Relaxed crystal structures

Ca3CdSe4 (I4/mmm), relaxed in r2SCAN+rVV10:
{"group": "I4/mmm", "cell": {"a": 5.862, "c": 11.664}, "sites": [["Cd", "2a", 0, 0, 0], ["Ca", "2b", 0, 0, 0.5], ["Ca", "4d", 0, 0.5, 0.25], ["Se", "4c", 0, 0.5, 0], ["Se", "4e", 0, 0, 0.2443]]}

LaYCdSe4 (Imma), relaxed in r2SCAN+rVV10:
{"group": "Imma", "cell": {"a": 8.357, "b": 8.485, "c": 11.923}, "sites": [["Cd", "4e", 0, 0.25, 0.8737], ["La", "4b", 0, 0, 0.5], ["Y", "4c", 0.25, 0.25, 0.25], ["Se", "8h", 0, 0.5164, 0.7508], ["Se", "8i", 0.2516, 0.25, 0.0107]]}

Lu2CdSe4 (Pnma), relaxed in r2SCAN+rVV10:
{"group": "Pnma", "cell": {"a": 13.812, "b": 8.014, "c": 6.748}, "sites": [["Lu", "4a", 0, 0, 0], ["Lu", "4c", 0.2643, 0.25, 0.0009], ["Cd", "4c", 0.0964, 0.25, 0.4145], ["Se", "4c", 0.0896, 0.25, 0.793], ["Se", "4c", 0.4213, 0.25, 0.2557], ["Se", "8d", 0.1728, 0.993, 0.2246]]}

Lu2CdSe4 (Imma), relaxed in r2SCAN+rVV10:
{"group": "Imma", "cell": {"a": 8.038, "b": 8.094, "c": 10.984}, "sites": [["Cd", "4a", 0, 0, 0], ["Lu", "4b", 0, 0, 0.5], ["Lu", "4c", 0.25, 0.25, 0.25], ["Se", "8h", 0, 0.509, 0.7514], ["Se", "8i", 0.2572, 0.25, -0.0051]]}
